Relaxed surfaces of La2Pd4Zn5 (Fmmm)

Miller indices refer to the conventional cell with roughly a = 5.4 Å, b = 9.5 Å, c = 16.7 Å. A slab's termination, or an adsorbate's site, needn't be the most stable one. Unless it was free, the lattice is the bulk crystal's, which may come from another functional.

A (133) slab with Zn beyond the crystal's formula (La10Pd20Zn26), relaxed in r2SCAN:
56
Lattice="9.2716 0 0 -2.4478 9.2004 0 0 0 27.8454" pbc="T T F"
Zn 7.022 0.638 8.217
Zn -0.126 4.978 8.426
Pd 5.296 2.37 8.847
Pd -0.668 2.509 9.029
La 2.301 2.766 8.997
Zn 2.281 9.1 9.16
Zn 6.783 9.156 9.162
La 4.542 6.536 9.281
Zn 6.825 4.31 9.42
Pd 1.517 6.614 9.431
Pd -1.669 6.756 9.431
Zn -0.05 8.59 10.225
Zn 4.623 3.723 10.853
Pd 0.876 1.324 11.151
Pd 3.912 1.248 11.284
La 6.988 1.567 11.325
Zn 2.239 7.962 11.518
La -0.012 5.156 11.556
Zn 6.945 8.023 11.565
Pd 3.068 5.541 11.691
Pd 6.214 5.488 11.763
Zn 2.385 3.112 12.152
Zn 4.647 7.382 12.711
Zn 0.094 2.463 13.322
Pd 5.521 0.084 13.546
Pd 8.646 0.022 13.739
La 2.43 0.301 13.778
Zn 2.361 6.78 13.923
Zn 6.997 6.78 13.923
La 4.741 4.058 14.068
Pd 7.796 4.337 14.106
Pd 1.649 4.275 14.299
Zn 7.076 1.895 14.523
Zn 0.076 6.177 15.134
Zn 4.785 1.247 15.694
Pd -1.491 8.072 16.083
Pd 1.654 8.018 16.155
Zn 7.049 5.536 16.28
Zn 2.484 5.597 16.327
La 4.735 8.403 16.289
La 0.182 2.792 16.52
Pd 3.259 3.111 16.561
Pd 6.295 3.035 16.694
Zn 2.548 0.636 16.992
Zn 4.772 4.97 17.621
Zn 0.345 0.049 18.426
Pd 6.391 6.803 18.414
Pd 3.205 6.945 18.415
La 0.18 7.024 18.564
Zn 7.211 4.403 18.684
Zn 2.441 4.46 18.685
La 4.869 1.593 18.849
Pd 7.838 1.85 18.816
Pd 1.874 1.989 18.998
Zn 4.848 8.581 19.419
Zn 0.148 3.721 19.628

A (133) slab with La2Zn2 beyond the crystal's formula (La18Pd32Zn42), relaxed in r2SCAN:
92
Lattice="9.5204 0 0 4.7677 17.9198 0 0 0 27.5328" pbc="T T F"
La 9.913 2.31 8.366
Zn 3.54 6.263 9.284
Zn 5.993 15.245 9.298
Zn 7.102 3.13 9.497
Zn 9.627 12.051 9.495
Pd 8.133 16.45 9.846
Pd 5.673 7.492 9.903
La 4.415 1.32 10.031
Zn 2.345 4.221 10.13
Pd 4.927 4.28 10.088
La 6.841 10.277 10.061
Pd 7.38 13.197 10.11
Zn 3.452 8.68 10.208
Zn 4.755 13.276 10.223
Zn 5.92 17.677 10.161
La 9.925 7.124 10.328
La 12.339 16.103 10.331
Pd 8.388 1.082 10.37
Pd 9.329 4.132 10.412
Zn 7.155 5.504 10.479
Pd 10.779 10.035 10.49
Pd 11.748 13.095 10.487
Zn 9.585 14.476 10.465
Zn 3.549 11.051 11.309
Zn 1.184 2.079 11.4
Zn 7.18 7.783 11.892
Zn 9.57 16.742 11.888
Pd 3.432 3.103 12.234
Pd 5.806 12.021 12.21
Pd 2.595 0.114 12.412
La 4.475 6.071 12.412
Pd 4.968 9.117 12.364
La 6.873 15.033 12.391
Zn 0 0 12.556
Zn 1.205 4.452 12.617
Zn 11.906 8.975 12.595
La 9.791 11.9 12.626
Zn 3.609 13.403 12.632
La 7.409 2.933 12.669
Pd 9.334 8.82 12.725
Pd 11.725 17.773 12.72
Pd 8.46 5.807 12.832
Pd 10.853 14.767 12.844
Zn 4.799 1.155 13.163
Zn 7.182 10.109 13.193
Zn 10.701 6.824 13.764
Zn 13.107 15.803 13.769
Zn 7.107 12.519 14.34
Zn 4.721 3.552 14.37
Pd 3.435 7.86 14.689
Pd 5.828 16.82 14.701
Pd 2.563 4.854 14.812
Pd 4.954 13.807 14.807
Zn 8.315 0.255 14.916
La 2.111 1.774 14.864
Zn 10.679 9.224 14.9
La 4.498 10.727 14.907
Zn 11.902 13.652 14.938
Zn 9.521 4.708 14.977
Pd 6.926 4.593 15.121
La 7.415 7.594 15.142
La 9.813 16.556 15.121
Pd 9.32 13.51 15.169
Pd 6.088 1.604 15.299
Pd 8.482 10.606 15.323
Zn 4.718 5.886 15.645
Zn 7.109 14.844 15.641
Zn 8.336 2.629 16.133
Zn 10.74 11.576 16.224
Pd 2.54 9.533 17.046
Pd 3.509 12.592 17.043
Pd 0.191 0.576 17.12
Zn 4.703 8.152 17.068
Zn 7.133 17.124 17.054
Pd 1.132 3.625 17.163
La 1.949 6.524 17.202
La 4.363 15.503 17.204
Zn 9.533 9.352 17.31
Zn 10.837 13.947 17.325
Pd 4.593 0.427 17.444
Zn 7.176 0.486 17.403
Zn 8.369 4.95 17.372
Pd 6.908 9.43 17.422
La 5.105 3.387 17.502
La 7.447 12.35 17.472
Pd 8.616 15.135 17.629
Pd 6.155 6.177 17.686
Zn 2.418 1.578 18.036
Zn 4.662 10.576 18.038
Zn 8.296 7.383 18.235
Zn 10.748 16.364 18.249
La 9.128 2.397 19.167

A (133) slab with Pd2 beyond the crystal's formula (La20Pd42Zn50), relaxed in r2SCAN:
112
Lattice="9.5204 0 0 4.7677 17.9198 0 0 0 27.8454" pbc="T T F"
Zn 1.208 2.001 8.225
Zn 7.234 7.784 8.407
Zn 9.616 16.779 8.419
Pd 3.295 11.074 8.5
Pd 3.326 3.232 8.84
Pd 5.748 12.284 8.817
Pd 2.614 0.006 9.046
La 4.47 6.013 8.978
Pd 4.988 8.842 9.049
La 6.845 14.965 8.993
Zn 11.875 8.874 9.131
Zn 9.504 0.039 9.171
Zn 10.598 4.4 9.165
Zn 13.016 13.473 9.161
La 7.543 2.884 9.274
La 10.06 11.789 9.25
Zn 4.807 1.265 9.426
Pd 8.379 5.771 9.428
Pd 9.332 8.8 9.437
Zn 7.173 10.231 9.37
Pd 11.734 17.801 9.439
Pd 10.795 14.809 9.458
Zn 10.668 6.762 10.268
Zn 13.105 15.797 10.28
Zn 4.805 3.532 10.846
Zn 7.198 12.47 10.832
Pd 3.405 7.755 11.182
La 4.415 10.799 11.227
Pd 5.859 16.749 11.171
La 2.109 1.804 11.34
Pd 2.588 4.835 11.291
Pd 4.986 13.838 11.328
Zn 9.505 4.722 11.523
La 7.357 7.653 11.526
Zn 8.368 0.195 11.571
Zn 10.696 9.093 11.587
Zn 11.902 13.791 11.554
La 9.766 16.614 11.564
Pd 6.953 4.568 11.695
Pd 8.491 10.49 11.737
Pd 9.359 13.514 11.665
Pd 6.096 1.546 11.77
Zn 4.778 5.845 12.139
Zn 7.193 14.814 12.147
Zn 8.329 2.571 12.723
Zn 10.687 11.523 12.734
Zn 4.74 8.252 13.308
Zn 7.142 17.196 13.358
Pd 3.41 12.563 13.546
Pd 1.046 3.599 13.572
Pd 0.19 0.593 13.748
Pd 2.554 9.553 13.721
La 2.052 6.523 13.778
La 4.443 15.503 13.802
Zn 7.15 0.466 13.919
Zn 8.328 4.935 13.923
Zn 9.507 9.404 13.927
Zn 10.712 13.895 13.923
La 7.461 12.287 14.044
Pd 4.583 0.317 14.125
La 5.085 3.347 14.068
Pd 6.947 9.276 14.097
Pd 6.091 6.271 14.273
Pd 8.495 15.226 14.3
Zn 2.396 1.618 14.538
Zn 4.762 10.594 14.487
Zn 8.328 7.299 15.123
Zn 10.738 16.266 15.112
Zn 2.359 4.025 15.706
Zn 4.711 12.976 15.698
Pd 9.704 5.302 16.15
Pd 10.561 8.324 16.075
Pd 12.934 17.299 16.109
Pd 12.065 14.276 16.18
Zn 5.961 0.777 16.258
La 9.3 2.217 16.32
Zn 7.152 5.148 16.322
Zn 8.289 9.675 16.275
La 11.659 11.176 16.281
Zn 9.523 13.998 16.291
La 5.028 8.066 16.505
Pd 6.918 13.952 16.517
Pd 4.549 5.035 16.554
La 7.49 16.99 16.619
Pd 3.732 2.115 16.664
Pd 6.045 11.04 16.674
Zn 2.332 6.338 16.999
Zn 4.706 15.319 17.013
Zn 5.989 3.108 17.577
Zn 8.32 11.992 17.565
Pd 7.325 1.07 18.408
Pd 8.278 4.099 18.417
Zn 2.329 8.605 18.42
Pd 9.691 9.989 18.406
Pd 10.63 12.981 18.387
Zn 4.731 17.559 18.476
La 9.114 6.986 18.571
La 11.365 16 18.595
Zn 4.782 0.995 18.714
Zn 6.059 5.47 18.68
Zn 7.153 9.831 18.675
Zn 8.408 14.317 18.684
Pd 2.149 1.027 18.796
Pd 4.523 9.864 18.8
La 2.667 3.857 18.868
La 5.059 12.824 18.852
Pd 3.81 6.638 19.005
Pd 6.156 15.506 19.028
Pd 8.609 16.716 19.345
Zn 9.423 2.086 19.438
Zn 11.809 11.01 19.426
Zn 5.929 7.869 19.62

A (133) slab with La2Pd2Zn5 beyond the crystal's formula (La20Pd38Zn50), relaxed in r2SCAN:
108
Lattice="9.5204 0 0 4.7677 17.9198 0 0 0 27.8454" pbc="T T F"
Zn 1.213 2.006 8.213
Zn 7.388 7.825 8.395
Zn 9.609 16.762 8.424
Pd 3.328 3.235 8.85
La 4.56 5.992 9.012
Pd 7.374 17.918 9.034
Zn 10.599 4.413 9.146
La 6.862 15.014 9.069
Zn 9.496 0.051 9.171
Zn 2.536 9.07 9.194
La 7.544 2.864 9.282
Pd 5.135 8.717 9.257
La 9.979 11.841 9.324
Zn 12.945 13.324 9.28
Zn 4.801 1.252 9.423
Pd 8.382 5.751 9.423
Pd 9.488 8.899 9.371
Pd 11.729 17.784 9.434
Zn 7.226 10.209 9.466
Pd 10.777 14.782 9.464
Zn 10.652 6.789 10.279
Zn 13.087 15.776 10.277
Zn 7.148 12.455 10.725
Zn 4.797 3.516 10.864
Pd 3.378 7.746 11.206
Pd 4.994 13.796 11.237
Pd 5.836 16.749 11.172
La 2.1 1.802 11.335
Pd 2.584 4.848 11.267
La 4.475 10.789 11.296
Zn 9.5 4.695 11.511
La 7.415 7.643 11.54
Zn 8.363 0.21 11.566
Zn 10.721 9.17 11.569
Zn 11.878 13.749 11.566
La 9.746 16.609 11.572
Pd 6.942 4.574 11.694
Pd 9.315 13.516 11.673
Pd 6.08 1.528 11.775
Pd 8.474 10.529 11.779
Zn 4.769 5.842 12.161
Zn 7.163 14.804 12.152
Zn 8.322 2.569 12.72
Zn 10.721 11.54 12.717
Zn 4.75 8.245 13.316
Zn 7.118 17.189 13.357
Pd 1.043 3.599 13.568
Pd 3.44 12.575 13.551
Pd 2.571 9.553 13.73
Pd 0.18 0.588 13.759
La 2.019 6.538 13.759
La 4.426 15.491 13.785
Zn 7.137 0.456 13.919
Zn 8.328 4.935 13.923
Zn 9.52 9.414 13.926
Zn 10.712 13.895 13.923
Pd 4.566 0.317 14.115
La 5.118 3.332 14.087
Pd 6.956 9.282 14.086
La 7.479 12.299 14.06
Pd 6.094 6.271 14.277
Pd 8.464 15.215 14.294
Zn 2.386 1.625 14.53
Zn 4.786 10.601 14.488
Zn 8.335 7.301 15.125
Zn 10.704 16.25 15.129
Zn 2.367 4.028 15.684
Zn 4.741 12.986 15.693
Pd 10.577 8.342 16.07
Pd 12.951 17.261 16.066
Pd 9.715 5.296 16.151
Pd 12.11 14.274 16.172
Zn 5.936 0.7 16.276
La 9.242 2.227 16.305
Zn 7.157 5.175 16.334
Zn 8.294 9.66 16.279
La 11.679 11.181 16.273
Zn 9.547 14.041 16.279
La 5.037 8.067 16.51
La 7.429 17.001 16.549
Pd 3.758 2.124 16.639
Pd 4.553 5.022 16.578
Pd 6.91 13.993 16.608
Pd 6.068 11.041 16.674
Zn 2.339 6.354 16.982
Zn 4.757 15.335 17.12
Zn 6.005 3.081 17.566
Zn 8.338 12.013 17.568
Pd 8.275 4.119 18.423
Zn 2.335 8.618 18.422
Pd 9.696 10.005 18.411
Pd 10.648 13.008 18.381
Zn 4.678 17.581 18.379
Pd 7.169 0.97 18.475
La 11.445 15.949 18.522
Pd 2.001 1.153 18.588
La 9.113 7.006 18.563
Zn 8.48 14.466 18.565
Zn 4.601 0.8 18.651
Zn 6.058 5.457 18.699
Zn 7.161 9.819 18.675
La 2.577 3.878 18.833
Pd 4.53 9.872 18.811
La 5.043 12.776 18.776
Pd 3.808 6.635 18.996
Zn 11.816 11.027 19.421
Zn 9.269 2.045 19.451
Zn 5.924 7.864 19.632

A (133) slab with La2Zn beyond the crystal's formula (La10Pd16Zn21), relaxed in r2SCAN:
47
Lattice="9.2716 0 0 -2.4478 9.2004 0 0 0 27.5328" pbc="T T F"
La 4.48 8.987 8.376
Zn 2.282 1.822 9.292
Zn 4.414 6.058 9.495
Pd 0.555 3.59 9.847
La 6.858 3.921 10.034
Zn 4.577 1.187 10.132
Pd 3.871 3.665 10.086
Zn -0.059 1.152 10.161
La -0.176 7.783 10.345
Pd 6.072 7.827 10.366
Pd 2.872 7.959 10.406
Zn 2.102 5.504 10.468
Zn 6.953 0.607 11.409
Zn -0.093 4.941 11.87
Pd 5.389 2.523 12.235
Pd 8.494 2.477 12.401
La 2.253 2.778 12.414
Zn 4.651 0.029 12.618
Zn 6.818 9.196 12.566
La 4.531 6.4 12.668
Pd -1.655 6.753 12.721
Pd 1.488 6.683 12.832
Zn 6.925 4.337 13.163
Zn -0.087 8.595 13.766
Zn 4.621 3.653 14.369
Pd 0.786 1.307 14.701
Pd 3.93 1.237 14.812
La 7.015 1.59 14.865
Zn 6.895 7.961 14.915
Zn 2.28 7.995 14.967
La 0.022 5.212 15.119
Pd 3.052 5.513 15.132
Pd 6.157 5.467 15.298
Zn 2.368 3.049 15.663
Zn 4.593 7.383 16.124
Pd 8.674 0.031 17.127
Zn 0.172 2.486 17.064
La 2.451 0.207 17.187
Pd 5.474 0.163 17.167
Pd 7.675 4.325 17.447
Zn 2.333 6.838 17.371
Zn 6.969 6.803 17.401
La 4.688 4.069 17.499
Pd 1.719 4.4 17.686
Zn 7.132 1.932 18.038
Zn -0.008 6.168 18.241
La 4.619 8.204 19.156

A (133) slab with La2Pd2Zn2 beyond the crystal's formula (La10Pd18Zn22), relaxed in r2SCAN:
50
Lattice="9.2716 0 0 -2.4478 9.2004 0 0 0 26.6248" pbc="T T F"
Zn 4.281 6.304 7.764
La 6.765 4.154 8.489
Zn 4.438 1.31 8.597
Pd 4.01 3.893 8.608
La -0.226 7.836 8.766
Pd 2.793 8.088 8.796
Zn 2.054 5.575 8.862
Pd 6.018 7.699 8.919
Zn 7.025 0.565 9.68
Zn -0.054 4.899 10.121
Pd 5.461 2.511 10.589
Pd 8.476 2.476 10.661
La 2.24 2.773 10.74
Zn 0.01 0.025 10.84
Zn 4.622 0.044 10.964
La 4.51 6.401 10.952
Pd -1.622 6.744 11.09
Pd 1.453 6.696 11.174
Zn 6.952 4.334 11.548
Zn -0.087 8.624 12.11
Zn 4.636 3.68 12.716
Pd 0.792 1.304 12.944
Pd 3.955 1.241 13.16
La 6.996 1.505 13.159
Zn 2.275 7.99 13.312
Zn 6.91 7.99 13.312
La 0.001 5.275 13.466
Pd 3.042 5.538 13.465
Pd 6.205 5.476 13.68
Zn 2.361 3.1 13.909
Zn 4.636 7.356 14.515
Zn 0.045 2.445 15.077
Pd 8.619 0.036 15.535
Pd 5.544 0.084 15.45
La 2.487 0.379 15.672
Zn 2.375 6.735 15.661
Zn 6.987 6.754 15.785
La 4.757 4.007 15.885
Pd 1.536 4.269 16.036
Pd 7.792 4.303 15.963
Zn 7.051 1.881 16.504
Zn -0.028 6.214 16.945
Pd -1.468 8.282 17.706
Zn 4.943 1.205 17.763
Pd 1.756 7.892 17.828
La 4.775 8.144 17.859
Pd 2.987 2.886 18.017
Zn 2.559 5.47 18.027
La 0.232 2.626 18.135
Zn 2.716 0.476 18.861

A (133) slab with La2Pd2Zn9 beyond the crystal's formula (La20Pd38Zn54), relaxed in r2SCAN:
112
Lattice="9.5204 0 0 4.7677 17.9198 0 0 0 27.8454" pbc="T T F"
Zn 1.181 2.053 8.202
Zn 3.507 11.025 8.276
Zn 9.616 16.782 8.42
Zn 7.196 7.841 8.453
Zn 5.757 12.095 8.664
Pd 3.316 3.253 8.841
Pd 2.605 0.057 9.003
La 4.447 6.061 9.011
La 6.847 15.043 8.999
Zn 9.495 0.078 9.149
Pd 4.985 9.094 9.089
Zn 13.047 13.391 9.093
Zn 10.599 4.456 9.151
Zn 11.878 9.017 9.166
La 7.547 2.916 9.279
La 9.973 11.858 9.261
Zn 4.812 1.279 9.411
Pd 8.382 5.832 9.434
Pd 9.347 8.834 9.431
Pd 10.801 14.774 9.418
Pd 11.736 17.798 9.421
Zn 7.211 10.22 9.51
Zn 13.107 15.749 10.204
Zn 10.697 6.817 10.257
Zn 4.797 3.551 10.846
Zn 7.194 12.503 10.766
Pd 5.827 16.747 11.131
Pd 3.447 7.799 11.157
Pd 4.999 13.776 11.245
La 2.095 1.823 11.306
Pd 2.584 4.866 11.291
Zn 9.5 4.765 11.51
La 4.493 10.735 11.466
Zn 11.928 13.675 11.481
La 9.794 16.601 11.538
Zn 8.354 0.172 11.558
La 7.395 7.653 11.591
Zn 10.721 9.158 11.574
Pd 6.95 4.582 11.692
Pd 9.358 13.529 11.66
Pd 6.104 1.556 11.751
Pd 8.467 10.537 11.794
Zn 7.18 14.815 12.117
Zn 4.776 5.866 12.158
Zn 8.331 2.572 12.705
Zn 10.71 11.539 12.716
Zn 7.148 17.198 13.265
Zn 4.731 8.213 13.361
Pd 1.04 3.613 13.539
Pd 3.425 12.581 13.573
Pd 0.199 0.583 13.724
La 2.031 6.534 13.785
Pd 2.556 9.555 13.755
La 4.467 15.481 13.797
Zn 7.148 0.45 13.909
Zn 8.328 4.935 13.923
Zn 9.509 9.42 13.937
Zn 10.712 13.895 13.923
La 7.437 12.309 14.048
Pd 4.581 0.315 14.09
La 5.106 3.336 14.061
Pd 6.938 9.287 14.121
Pd 6.096 6.256 14.306
Pd 8.479 15.209 14.273
Zn 2.405 1.657 14.485
Zn 4.756 10.592 14.58
Zn 8.326 7.298 15.14
Zn 10.715 16.251 15.129
Zn 2.361 4.004 15.688
Zn 4.725 12.975 15.728
Pd 10.553 8.313 16.095
Pd 12.958 17.253 16.051
Pd 9.707 5.288 16.153
Pd 12.066 14.261 16.185
Zn 5.936 0.712 16.271
La 9.262 2.217 16.254
Zn 7.157 5.105 16.335
Zn 8.303 9.698 16.287
La 11.631 11.188 16.307
Zn 9.497 14.114 16.364
La 7.411 17.055 16.379
La 5.041 8.047 16.54
Pd 4.552 5.004 16.554
Pd 6.905 14.013 16.601
Pd 3.69 2.071 16.688
Pd 6.077 11.042 16.714
Zn 2.34 6.319 17
Zn 4.711 15.286 17.079
Zn 5.96 3.053 17.588
Zn 8.318 12.04 17.642
Zn 4.693 17.57 18.335
Pd 7.31 1.036 18.414
Pd 8.275 4.038 18.411
Zn 2.325 8.591 18.434
Pd 9.689 9.992 18.425
Pd 10.623 13.016 18.428
La 9.11 6.954 18.566
La 11.452 15.931 18.585
Zn 4.779 0.853 18.68
Zn 6.058 5.413 18.694
Zn 7.162 9.792 18.696
Pd 2.151 0.776 18.756
La 2.69 3.809 18.834
Pd 4.532 9.813 18.842
La 5.058 12.747 18.847
Zn 8.378 14.398 18.752
Pd 3.821 6.617 19.005
Zn 6.148 15.694 19.182
Zn 9.461 2.029 19.393
Zn 11.808 11.007 19.425
Zn 5.956 7.817 19.643
Zn 8.397 16.765 19.569

A (133) slab with La2Pd6Zn4 beyond the crystal's formula (La10Pd22Zn24), relaxed in r2SCAN:
56
Lattice="9.2716 0 0 -2.4478 9.2004 0 0 0 27.8454" pbc="T T F"
Zn -0.125 4.99 8.401
Pd 7.007 0.348 8.503
Pd 5.196 2.398 8.813
La 2.334 2.781 8.974
Zn 0.098 0.009 9.145
Pd -0.554 2.562 9.071
La 4.569 6.697 9.244
Zn 2.195 9.116 9.166
Zn 6.805 4.304 9.378
Pd -1.635 6.759 9.445
Pd 1.487 6.619 9.457
Zn -0.044 8.582 10.32
Zn 4.648 3.756 10.827
Pd 0.881 1.325 11.204
La 6.976 1.49 11.24
Pd 3.915 1.267 11.332
La -0.023 5.145 11.534
Zn 2.182 7.958 11.565
Zn 6.999 8.01 11.597
Pd 6.222 5.516 11.742
Pd 3.083 5.566 11.667
Zn 2.391 3.139 12.135
Zn 4.656 7.373 12.737
Zn 0.078 2.472 13.349
Pd 5.529 0.069 13.57
Pd 8.656 0.019 13.733
La 2.431 0.309 13.803
Zn 2.361 6.78 13.923
Zn 6.997 6.78 13.923
La 4.74 4.05 14.043
Pd 7.786 4.34 14.112
Pd 1.641 4.29 14.275
Zn 7.093 1.887 14.497
Zn 0.067 6.186 15.108
Zn 4.779 1.22 15.71
Pd -1.499 8.044 16.103
Zn 6.995 5.549 16.249
Pd 1.639 7.993 16.178
Zn 2.541 5.601 16.28
La 4.746 8.414 16.311
Pd 3.255 3.092 16.513
La 0.194 2.869 16.605
Pd 6.29 3.034 16.641
Zn 2.522 0.603 17.018
Zn 4.767 4.977 17.525
Pd 6.358 6.801 18.4
Pd 3.235 6.94 18.389
Zn 0.366 0.055 18.467
La 0.153 6.863 18.601
Zn 2.527 4.443 18.679
Zn 7.072 4.35 18.7
Pd 7.724 1.797 18.774
La 4.837 1.578 18.872
Pd 1.974 1.961 19.032
Pd 0.164 4.011 19.343
Zn 4.848 8.569 19.444

A (133) slab with La2Pd2Zn8 beyond the crystal's formula (La10Pd18Zn28), relaxed in r2SCAN:
56
Lattice="9.2716 0 0 -2.4478 9.2004 0 0 0 27.8454" pbc="T T F"
Zn 6.956 0.541 8.269
Zn -0.183 4.949 8.44
Zn 5.349 2.445 8.677
La 2.208 2.743 9.004
Pd 8.428 2.482 9.055
Zn 2.215 9.151 9.083
Zn 6.751 9.162 9.147
La 4.492 6.593 9.254
Pd 1.458 6.624 9.419
Pd -1.68 6.772 9.422
Zn 6.789 4.35 9.504
Zn -0.064 8.615 10.227
Zn 4.594 3.74 10.767
Pd 0.834 1.333 11.135
Pd 3.94 1.29 11.239
La 6.999 1.57 11.442
Zn 2.241 8.004 11.475
La -0.03 5.209 11.57
Zn 6.944 8.02 11.565
Pd 3.05 5.563 11.661
Pd 6.17 5.488 11.781
Zn 2.374 3.124 12.123
Zn 4.635 7.396 12.704
Zn 0.11 2.482 13.303
Pd 5.495 0.074 13.563
Pd 8.664 0.033 13.745
La 2.439 0.318 13.801
Zn 2.361 6.78 13.923
Zn 6.997 6.78 13.923
La 4.731 4.041 14.044
Pd 7.778 4.326 14.101
Pd 1.675 4.285 14.283
Zn 7.06 1.876 14.543
Zn 0.088 6.164 15.142
Zn 4.796 1.235 15.723
Pd -1.448 8.071 16.065
Pd 1.672 7.996 16.184
Zn 7.05 5.539 16.28
La 4.752 8.35 16.276
La 0.172 2.789 16.403
Zn 2.482 5.556 16.371
Pd 3.23 3.069 16.606
Pd 6.336 3.026 16.71
Zn 2.576 0.618 17.079
Zn 4.786 4.945 17.618
Zn 0.381 0.009 18.341
Pd 6.402 6.788 18.423
Pd 3.265 6.936 18.426
La 0.231 6.966 18.591
Zn 7.243 4.397 18.698
La 4.962 1.616 18.841
Pd 8.014 1.877 18.791
Zn 2.507 4.409 18.762
Zn 1.822 1.914 19.168
Zn 4.905 8.61 19.405
Zn 0.214 3.818 19.576

A (133) slab with La4Zn beyond the crystal's formula (La12Pd16Zn21), relaxed in r2SCAN:
49
Lattice="9.2716 0 0 -2.4478 9.2004 0 0 0 28.1579" pbc="T T F"
La 7.016 3.489 8.131
La -0.032 7.722 8.629
Zn 6.907 0.537 9.621
Zn -0.051 4.87 9.755
Pd 5.247 2.501 9.992
Pd 8.558 2.438 10.199
La 2.29 2.745 10.317
Zn 4.619 0.013 10.435
Zn 6.795 9.164 10.388
La 4.53 6.504 10.613
Pd -1.709 6.74 10.621
Pd 1.512 6.643 10.709
Zn 6.853 4.3 11.005
Zn -0.076 8.611 11.673
Zn 4.625 3.708 12.181
Pd 0.795 1.311 12.525
Pd 3.966 1.275 12.691
La 7.003 1.552 12.784
Zn 2.262 7.993 12.852
Zn 6.928 7.991 12.883
La -0.017 5.238 13.012
Pd 3.056 5.544 13.054
Pd 6.201 5.478 13.195
Zn 2.353 3.112 13.46
Zn 4.636 7.385 14.079
Zn 0.095 2.457 14.698
Pd 5.519 0.091 14.963
Pd 8.664 0.025 15.104
La 2.465 0.331 15.145
Zn 2.344 6.779 15.275
Zn 7.01 6.777 15.306
La 4.717 4.017 15.374
Pd 7.753 4.295 15.467
Pd 1.653 4.258 15.633
Zn 7.095 1.861 15.977
Zn 0.076 6.158 16.484
Zn 4.866 1.269 17.153
Pd -1.512 8.127 17.449
Pd 1.709 8.029 17.537
La 4.741 8.265 17.545
Zn 7.1 5.556 17.723
La 0.158 2.824 17.841
Zn 2.477 5.605 17.77
Pd 3.162 3.131 17.959
Pd 6.472 3.068 18.166
Zn 2.499 0.699 18.403
Zn 4.812 5.032 18.537
La 0.032 7.047 19.529
La 4.703 2.08 20.027

A (133) slab with La8Pd2Zn5 beyond the crystal's formula (La22Pd30Zn40), relaxed in r2SCAN:
92
Lattice="9.5204 0 0 4.7677 17.9198 0 0 0 28.1579" pbc="T T F"
La 3.988 1.299 8.172
La 10.078 6.931 8.693
La 12.212 16.006 8.673
Zn 1.125 2.141 9.638
Zn 7.273 7.882 9.706
Zn 9.44 16.72 9.778
Pd 3.439 3.256 10.01
Pd 2.511 0.071 10.229
La 4.536 6.001 10.349
Zn 9.464 0.056 10.419
La 6.777 15.06 10.372
Zn 1.219 4.466 10.513
Zn 2.521 8.886 10.487
Zn 13.08 13.515 10.542
Pd 8.427 5.767 10.648
Pd 5.094 8.767 10.62
Pd 11.673 17.886 10.617
La 7.489 2.9 10.652
Pd 9.49 8.858 10.65
La 10.078 11.817 10.678
Pd 10.75 14.757 10.726
Zn 7.241 10.208 10.773
Zn 4.719 1.234 11.064
Zn 13.056 15.85 11.745
Zn 10.695 6.752 11.778
Zn 7.191 12.464 11.998
Zn 4.728 3.519 12.243
Pd 5.82 16.827 12.537
Pd 3.404 7.775 12.628
Pd 5.031 13.758 12.631
La 4.504 10.786 12.658
La 2.049 1.797 12.849
Pd 2.561 4.782 12.789
Zn 8.309 0.247 12.9
Zn 9.497 4.692 12.879
La 7.417 7.643 12.905
Zn 10.752 9.167 12.927
Zn 11.915 13.717 12.885
Pd 6.935 4.589 13.019
Pd 9.328 13.514 13.022
La 9.858 16.59 13.037
Pd 8.503 10.521 13.087
Pd 6.036 1.574 13.245
Zn 7.191 14.856 13.442
Zn 4.771 5.827 13.483
Zn 8.303 2.589 14.09
Zn 10.738 11.533 14.068
Zn 4.75 8.295 14.675
Zn 7.097 17.186 14.716
Pd 3.485 12.549 14.913
Pd 0.192 0.608 15.135
Pd 1.017 3.601 15.071
Pd 2.585 9.533 15.139
La 4.43 15.453 15.121
Zn 8.289 4.955 15.231
Zn 7.126 0.406 15.273
La 2.104 6.48 15.253
Zn 9.544 9.43 15.279
La 7.471 12.326 15.309
Zn 10.732 13.875 15.258
Pd 6.96 9.34 15.368
Pd 4.49 0.364 15.526
La 5.016 3.336 15.5
Pd 6.116 6.347 15.53
Pd 8.469 15.216 15.621
Zn 4.792 10.603 15.915
Zn 2.329 1.658 16.159
Zn 8.346 7.37 16.38
Zn 10.753 16.192 16.413
Zn 4.802 12.888 17.094
Zn 2.28 3.915 17.384
Pd 13.059 17.285 17.432
La 8.962 2.306 17.48
Pd 9.551 5.264 17.508
Pd 4.427 5.355 17.538
Pd 10.614 8.355 17.51
La 11.552 11.223 17.506
Pd 12.136 14.157 17.54
Zn 5.961 0.607 17.616
Zn 8.302 9.656 17.645
Zn 7 5.237 17.671
Zn 9.576 14.067 17.739
La 4.984 8.121 17.809
La 7.511 16.983 17.786
Pd 7.01 14.051 17.929
Pd 6.081 10.867 18.148
Zn 4.849 15.323 18.38
Zn 2.248 6.24 18.452
Zn 8.395 11.981 18.52
La 8.963 7.191 19.465
La 11.596 16.036 19.485
La 5.532 12.823 19.985
